Hf4Os2Al3In3 (P-6m2)

Hf4Os2Al3In3 was built from Hf2RuAl3 (P63/mmc; itself a constructed crystal) by replacing Ru by Os, then making a 1 + 1 superlattice of Al and In (0001) planes (on the ordered crystal's own axes).

Structure relaxed by r2SCAN in our DFT code. Relaxed separately: the hybrid HSE06 (our DFT code) and PBEsol (our DFT code).

Computing times, on virtual CPUs of a shared AMD EPYC server
Method | k-points | One run
r2SCAN (our DFT code) | 7×7×4 | 81 s on 1 CPU
r2SCAN (VASP) | 7×7×4 | not given
PBEsol (our DFT code) | 7×7×4 | 57 s on 1 CPU
r2SCAN+SOC (our DFT code) | 7×7×4 | 2.2 min on 2 CPUs
MS0 (VASP) | 7×7×4 | not given
HSE06 (our DFT code) | 7×7×4 | 1.9 min on 8 CPUs
HISS (our DFT code) | 7×7×4 | 1.8 min on 8 CPUs
One run is the wall time to compute the 12-atom cell from scratch, at fixed geometry with those k-points, plus any analysis of its bands, orbitals and charges, which differs between methods.

A machine-learned potential finds that this structure, once disturbed, distorts and gains at least 15 meV per atom. HSE06 tends to make a metal's bands too wide and its moments too large, so a GGA is often nearer to measurement. The density of states is a broadened average over interpolated bands, and can be 20% or more from the value at the Fermi level itself.

data_Hf4Os2Al3In3
_symmetry_space_group_name_H-M 'P-6m2'
_symmetry_Int_Tables_number 187
_cell_length_a 5.388
_cell_length_b 5.388
_cell_length_c 8.73
_cell_angle_alpha 90
_cell_angle_beta 90
_cell_angle_gamma 120
loop_
_atom_site_label
_atom_site_fract_x
_atom_site_fract_y
_atom_site_fract_z
In1 0.1681 0.3362 0
Al1 0.3316 0.1658 0.5
Os1 0 0 0.2642
Hf1 0.6667 0.3333 0.2084
Hf2 0.3333 0.6667 0.3154

At 0 K, the machine-learned potential PET-OMAD-S finds it unstable, with imaginary vibration at the zone centre (down to 42i cm⁻¹).

Property | r2SCAN | HSE06 | PBEsol
Formation energy (eV/atom) | −0.322 | −0.326 | −0.254
Volume per atom (Å³) | 18.29 | 18.30 | 18.02
Bulk modulus (GPa) | n/a | n/a | 151
Density of states within 0.4 eV of E_F (states/eV per atom) | 0.59 | 0.48 | 0.65
Shear modulus (GPa) | n/a | n/a | 82
Debye temperature from elasticity (K) | n/a | n/a | 334

It has no band gap in r2SCAN. It has none in HSE06 or HISS either.